Relaxed structures from a DFT study of RuO(OH) adsorbed on Ru(10-11)

They can include metastable forms and reference structures, such as a clean host or a free molecule. Learned potentials proposed many of the starting structures, and made any amorphous part.

A slab (HO2Ru57), relaxed in rev-vdW-DF2 with the first 28 atoms held:
60
Lattice="9.7555 0 0 -4.8777 9.4871 0 0 0 22.5" pbc="T T F"
Ru 3.493 0 6
Ru 8.371 1.355 6
Ru 3.493 2.711 6
Ru -1.385 4.066 6
Ru 3.493 5.421 6
Ru -1.385 6.777 6
Ru 3.493 8.132 6
Ru 0.866 0 6.343
Ru 5.743 1.355 6.343
Ru 0.866 2.711 6.343
Ru 5.744 4.066 6.343
Ru 0.866 5.421 6.343
Ru 5.744 6.777 6.343
Ru 0.866 8.132 6.343
Ru 7.241 0 8.058
Ru 2.363 1.355 8.058
Ru 7.241 2.711 8.058
Ru 2.363 4.066 8.058
Ru -2.515 5.421 8.058
Ru 2.363 6.777 8.058
Ru -2.515 8.132 8.058
Ru 4.614 0 8.401
Ru -0.264 1.355 8.401
Ru 4.614 2.711 8.401
Ru -0.264 4.066 8.401
Ru 4.614 5.421 8.401
Ru -0.264 6.777 8.401
Ru 4.614 8.132 8.401
Ru 1.242 2.728 10.117
Ru 6.092 4.059 10.144
Ru 1.22 5.443 10.145
Ru 6.124 6.769 10.115
Ru 1.227 0.004 10.155
Ru 6.111 1.365 10.175
Ru 1.235 8.135 10.174
Ru 8.35 0.006 10.475
Ru 3.459 1.359 10.489
Ru -1.399 2.726 10.463
Ru 3.464 4.078 10.487
Ru -1.408 5.42 10.481
Ru 3.479 6.775 10.466
Ru -1.417 8.139 10.492
Ru 4.929 0.004 12.134
Ru 0.105 1.467 12.149
Ru 0.128 4.076 12.12
Ru 5.011 5.422 12.119
Ru 0.13 6.788 12.148
Ru 4.984 8.028 12.149
Ru 5.002 2.711 12.15
Ru 2.343 2.757 12.419
Ru 7.207 4.051 12.42
Ru 2.329 5.445 12.424
Ru -2.529 6.74 12.417
Ru 2.321 0.006 12.52
Ru 7.215 1.379 12.577
Ru 2.339 8.132 12.581
Ru 4.176 9.484 13.944
O 7.104 0.014 14.082
O 1.317 0.023 14.422
H -3.307 8.692 14.893

A slab (HO2Ru57), relaxed in rev-vdW-DF2 with the first 28 atoms held:
60
Lattice="9.7555 0 0 -4.8777 9.4871 0 0 0 22.5" pbc="T T F"
Ru 3.493 0 6
Ru 8.371 1.355 6
Ru 3.493 2.711 6
Ru -1.385 4.066 6
Ru 3.493 5.421 6
Ru -1.385 6.777 6
Ru 3.493 8.132 6
Ru 0.866 0 6.343
Ru 5.743 1.355 6.343
Ru 0.866 2.711 6.343
Ru 5.744 4.066 6.343
Ru 0.866 5.421 6.343
Ru 5.744 6.777 6.343
Ru 0.866 8.132 6.343
Ru 7.241 0 8.058
Ru 2.363 1.355 8.058
Ru 7.241 2.711 8.058
Ru 2.363 4.066 8.058
Ru -2.515 5.421 8.058
Ru 2.363 6.777 8.058
Ru -2.515 8.132 8.058
Ru 4.614 0 8.401
Ru -0.264 1.355 8.401
Ru 4.614 2.711 8.401
Ru -0.264 4.066 8.401
Ru 4.614 5.421 8.401
Ru -0.264 6.777 8.401
Ru 4.614 8.132 8.401
Ru 1.241 5.438 10.117
Ru 6.092 6.77 10.144
Ru 1.22 8.154 10.145
Ru -3.632 9.48 10.115
Ru 6.113 1.358 10.174
Ru 1.227 2.715 10.155
Ru 6.111 4.076 10.174
Ru 3.461 1.362 10.492
Ru 8.35 2.716 10.475
Ru 3.459 4.07 10.489
Ru -1.4 5.436 10.463
Ru 3.464 6.789 10.487
Ru -1.408 8.131 10.481
Ru 3.479 9.486 10.466
Ru 5.007 0.012 12.148
Ru 0.107 1.252 12.149
Ru 4.929 2.715 12.134
Ru 0.105 4.178 12.149
Ru 0.129 6.786 12.121
Ru 5.011 8.133 12.119
Ru 5.002 5.422 12.15
Ru 2.343 5.467 12.419
Ru -2.548 6.761 12.42
Ru 2.329 8.156 12.424
Ru -2.529 9.451 12.417
Ru 2.321 2.716 12.521
Ru 7.216 1.356 12.581
Ru 7.215 4.089 12.577
Ru -0.702 2.708 13.945
O 7.102 2.725 14.081
O 1.315 2.735 14.421
H 1.566 1.917 14.895

A slab (HO2Ru57), relaxed in rev-vdW-DF2 with the first 28 atoms held:
60
Lattice="9.7555 0 0 -4.8777 9.4871 0 0 0 22.5" pbc="T T F"
Ru 3.493 0 6
Ru 8.371 1.355 6
Ru 3.493 2.711 6
Ru -1.385 4.066 6
Ru 3.493 5.421 6
Ru -1.385 6.777 6
Ru 3.493 8.132 6
Ru 0.866 0 6.343
Ru 5.743 1.355 6.343
Ru 0.866 2.711 6.343
Ru 5.744 4.066 6.343
Ru 0.866 5.421 6.343
Ru 5.744 6.777 6.343
Ru 0.866 8.132 6.343
Ru 7.241 0 8.058
Ru 2.363 1.355 8.058
Ru 7.241 2.711 8.058
Ru 2.363 4.066 8.058
Ru -2.515 5.421 8.058
Ru 2.363 6.777 8.058
Ru -2.515 8.132 8.058
Ru 4.614 0 8.401
Ru -0.264 1.355 8.401
Ru 4.614 2.711 8.401
Ru -0.264 4.066 8.401
Ru 4.614 5.421 8.401
Ru -0.264 6.777 8.401
Ru 4.614 8.132 8.401
Ru 1.236 0.013 10.117
Ru 6.087 1.352 10.144
Ru 1.21 2.724 10.144
Ru 6.108 4.064 10.136
Ru 6.112 6.783 10.145
Ru 1.229 5.433 10.154
Ru 1.225 8.139 10.173
Ru 3.463 1.365 10.48
Ru 8.347 2.719 10.492
Ru 3.479 4.077 10.478
Ru -1.409 5.422 10.49
Ru 3.477 6.774 10.498
Ru -1.408 8.145 10.482
Ru 3.468 9.484 10.481
Ru 4.984 0.01 12.147
Ru 0.13 1.358 12.133
Ru 4.995 2.696 12.127
Ru 0.146 4.089 12.146
Ru 0.102 6.779 12.135
Ru 5.02 5.343 12.212
Ru 4.995 8.203 12.159
Ru 2.332 0.026 12.417
Ru 7.2 1.354 12.411
Ru 2.333 2.719 12.417
Ru 7.261 3.992 12.424
Ru 2.363 5.38 12.483
Ru -2.55 6.774 12.505
Ru 2.356 8.209 12.55
O 5.813 6.104 13.899
Ru 3.993 6.86 13.996
O 2.345 7.824 14.634
H 1.579 7.26 14.861

A slab (HO2Ru57), relaxed in rev-vdW-DF2 with the first 28 atoms held:
60
Lattice="9.7555 0 0 -4.8777 9.4871 0 0 0 22.5" pbc="T T F"
Ru 3.493 0 6
Ru 8.371 1.355 6
Ru 3.493 2.711 6
Ru -1.385 4.066 6
Ru 3.493 5.421 6
Ru -1.385 6.777 6
Ru 3.493 8.132 6
Ru 0.866 0 6.343
Ru 5.743 1.355 6.343
Ru 0.866 2.711 6.343
Ru 5.744 4.066 6.343
Ru 0.866 5.421 6.343
Ru 5.744 6.777 6.343
Ru 0.866 8.132 6.343
Ru 7.241 0 8.058
Ru 2.363 1.355 8.058
Ru 7.241 2.711 8.058
Ru 2.363 4.066 8.058
Ru -2.515 5.421 8.058
Ru 2.363 6.777 8.058
Ru -2.515 8.132 8.058
Ru 4.614 0 8.401
Ru -0.264 1.355 8.401
Ru 4.614 2.711 8.401
Ru -0.264 4.066 8.401
Ru 4.614 5.421 8.401
Ru -0.264 6.777 8.401
Ru 4.614 8.132 8.401
Ru 6.097 1.37 10.147
Ru 6.11 4.08 10.141
Ru 1.228 5.428 10.146
Ru 6.106 6.772 10.137
Ru 1.23 8.144 10.121
Ru 1.212 0.006 10.15
Ru 1.223 2.73 10.153
Ru 8.343 0.003 10.488
Ru 3.47 1.361 10.483
Ru 8.341 2.709 10.492
Ru 3.473 4.071 10.483
Ru -1.402 5.415 10.496
Ru 3.47 6.785 10.48
Ru -1.405 8.133 10.476
Ru 5.004 0.003 12.13
Ru 0.149 1.333 12.126
Ru 5.023 2.728 12.14
Ru 5.017 5.423 12.132
Ru 5.012 8.127 12.137
Ru 0.125 6.801 12.18
Ru 0.138 4.03 12.28
Ru 2.34 0.001 12.416
Ru 7.198 1.323 12.415
Ru 2.371 2.696 12.433
Ru 2.369 5.423 12.441
Ru 2.327 8.131 12.417
Ru -2.534 6.864 12.492
Ru 7.23 4.038 12.575
O -1.041 3.742 13.89
Ru -1.029 5.666 14.075
O -0.965 6.854 15.527
H -1.397 7.727 15.473

A slab (HO2Ru57), relaxed in rev-vdW-DF2 with the first 28 atoms held:
60
Lattice="9.7555 0 0 -4.8777 9.4871 0 0 0 22.5" pbc="T T F"
Ru 3.493 0 6
Ru 8.371 1.355 6
Ru 3.493 2.711 6
Ru -1.385 4.066 6
Ru 3.493 5.421 6
Ru -1.385 6.777 6
Ru 3.493 8.132 6
Ru 0.866 0 6.343
Ru 5.743 1.355 6.343
Ru 0.866 2.711 6.343
Ru 5.744 4.066 6.343
Ru 0.866 5.421 6.343
Ru 5.744 6.777 6.343
Ru 0.866 8.132 6.343
Ru 7.241 0 8.058
Ru 2.363 1.355 8.058
Ru 7.241 2.711 8.058
Ru 2.363 4.066 8.058
Ru -2.515 5.421 8.058
Ru 2.363 6.777 8.058
Ru -2.515 8.132 8.058
Ru 4.614 0 8.401
Ru -0.264 1.355 8.401
Ru 4.614 2.711 8.401
Ru -0.264 4.066 8.401
Ru 4.614 5.421 8.401
Ru -0.264 6.777 8.401
Ru 4.614 8.132 8.401
Ru 1.233 0.003 10.146
Ru 6.116 1.36 10.14
Ru 1.234 2.718 10.147
Ru 6.097 4.069 10.144
Ru 1.207 5.422 10.144
Ru 6.088 6.787 10.143
Ru 1.221 8.143 10.146
Ru 8.351 0.001 10.48
Ru 3.482 1.359 10.497
Ru 8.352 2.717 10.481
Ru 3.483 4.065 10.484
Ru -1.41 5.429 10.486
Ru 3.467 6.778 10.485
Ru -1.394 8.141 10.483
Ru 0.142 1.357 12.137
Ru 0.119 4.067 12.145
Ru 5.007 5.424 12.144
Ru 0.13 6.786 12.142
Ru 5 8.138 12.142
Ru 5.005 2.74 12.238
Ru 0.132 9.473 12.245
Ru 7.314 1.364 12.448
Ru 7.238 4.117 12.423
Ru 2.325 5.423 12.413
Ru -2.552 6.784 12.417
Ru 2.366 8.094 12.423
Ru 2.329 2.811 12.473
Ru -2.549 9.396 12.475
O 5.597 1.361 13.714
Ru 3.624 1.359 14.043
H 1.457 1.374 15.342
O 2.422 1.36 15.488
